Relaxed crystal structures

Pr3Mg2Au3Pb (Amm2), relaxed in r2SCAN:
{"group": "Amm2", "cell": {"a": 4.34, "b": 13.098, "c": 7.9}, "sites": [["Pr", "2a", 0, 0, 0], ["Pr", "4d", 0, 0.2013, 0.3731], ["Mg", "4e", 0.5, 0.1209, 0.7031], ["Au", "2a", 0, 0, 0.6164], ["Au", "4e", 0.5, 0.1742, 0.0655], ["Pb", "2b", 0.5, 0, 0.3381]]}

PrMgCu2 (P63/mmc), relaxed in r2SCAN:
{"group": "P6_3/mmc", "cell": {"a": 4.584, "c": 8.802}, "sites": [["Pr", "2c", "1/3", "2/3", 0.25], ["Mg", "2a", 0, 0, 0], ["Cu", "4f", "1/3", "2/3", 0.5777]]}

PrMgPd2 (Fm-3m), relaxed in r2SCAN:
{"group": "Fm-3m", "cell": {"a": 6.908}, "sites": [["Pr", "4a", 0, 0, 0], ["Mg", "4b", 0.5, 0.5, 0.5], ["Pd", "8c", 0.25, 0.25, 0.25]]}

PrMgPd2 (P4/mmm), relaxed in r2SCAN:
{"group": "P4/mmm", "cell": {"a": 3.428, "c": 6.776}, "sites": [["Pr", "1a", 0, 0, 0], ["Mg", "1b", 0, 0, 0.5], ["Pd", "2h", 0.5, 0.5, 0.2892]]}

PrMgAu2 (P63/mmc), relaxed in r2SCAN:
{"group": "P6_3/mmc", "cell": {"a": 4.706, "c": 9.43}, "sites": [["Pr", "2c", "1/3", "2/3", 0.25], ["Mg", "2a", 0, 0, 0], ["Au", "4f", "1/3", "2/3", 0.5808]]}

Pr2MgCu6 (C2/m), relaxed in r2SCAN:
{"group": "C2/m", "cell": {"a": 5.16, "b": 9.302, "c": 6.647, "beta": 105.31}, "sites": [["Pr", "4i", 0.1115, 0, 0.2959], ["Mg", "2b", 0, 0.5, 0], ["Cu", "4e", 0.25, 0.25, 0], ["Cu", "8j", 0.1027, 0.3103, 0.3373]]}

Pr2MgPd4Ag2 (C2/m), relaxed in r2SCAN:
{"group": "C2/m", "cell": {"a": 5.5, "b": 9.297, "c": 7.285, "beta": 107.32}, "sites": [["Pr", "4i", 0.1335, 0, 0.3064], ["Mg", "2b", 0, 0.5, 0], ["Ag", "4e", 0.25, 0.25, 0], ["Pd", "8j", 0.1268, 0.3344, 0.3401]]}

Pr2MgAu5Hg2 (R-3m), relaxed in r2SCAN:
{"group": "R-3m", "cell": {"a": 4.803, "c": 33.505}, "sites": [["Mg", "3a", 0, 0, 0], ["Au", "3b", 0, 0, 0.5], ["Au", "6c", 0, 0, 0.313], ["Au", "6c", 0, 0, 0.2244], ["Pr", "6c", 0, 0, 0.4044], ["Hg", "6c", 0, 0, 0.1318]]}

Pr2MgAu4Hg3 (R-3m), relaxed in r2SCAN:
{"group": "R-3m", "cell": {"a": 4.801, "c": 34.585}, "sites": [["Mg", "3a", 0, 0, 0], ["Hg", "3b", 0, 0, 0.5], ["Au", "6c", 0, 0, 0.3133], ["Au", "6c", 0, 0, 0.2273], ["Pr", "6c", 0, 0, 0.4021], ["Hg", "6c", 0, 0, 0.1284]]}

Pr2MgAg3Au4 (R-3m), relaxed in r2SCAN:
{"group": "R-3m", "cell": {"a": 4.709, "c": 33.695}, "sites": [["Mg", "3a", 0, 0, 0], ["Ag", "3b", 0, 0, 0.5], ["Au", "6c", 0, 0, 0.3118], ["Au", "6c", 0, 0, 0.2202], ["Pr", "6c", 0, 0, 0.404], ["Ag", "6c", 0, 0, 0.1366]]}

Pr2MgAu4Hg2 (R-3m), relaxed in r2SCAN:
{"group": "R-3m", "cell": {"a": 4.854, "c": 30.217}, "sites": [["Mg", "3a", 0, 0, 0], ["Au", "6c", 0, 0, 0.3561], ["Au", "6c", 0, 0, 0.4534], ["Pr", "6c", 0, 0, 0.2559], ["Hg", "6c", 0, 0, 0.1392]]}

Pr2MgAu4Hg2 (R-3m), relaxed in PBEsol:
{"group": "R-3m", "cell": {"a": 4.827, "c": 29.572}, "sites": [["Mg", "3a", 0, 0, 0], ["Au", "6c", 0, 0, 0.3568], ["Au", "6c", 0, 0, 0.4536], ["Pr", "6c", 0, 0, 0.2552], ["Hg", "6c", 0, 0, 0.14]]}

Pr2MgAu5Zn2 (R-3m), relaxed in r2SCAN:
{"group": "R-3m", "cell": {"a": 4.588, "c": 34.198}, "sites": [["Mg", "3a", 0, 0, 0], ["Au", "3b", 0, 0, 0.5], ["Au", "6c", 0, 0, 0.3118], ["Au", "6c", 0, 0, 0.214], ["Pr", "6c", 0, 0, 0.4053], ["Zn", "6c", 0, 0, 0.135]]}
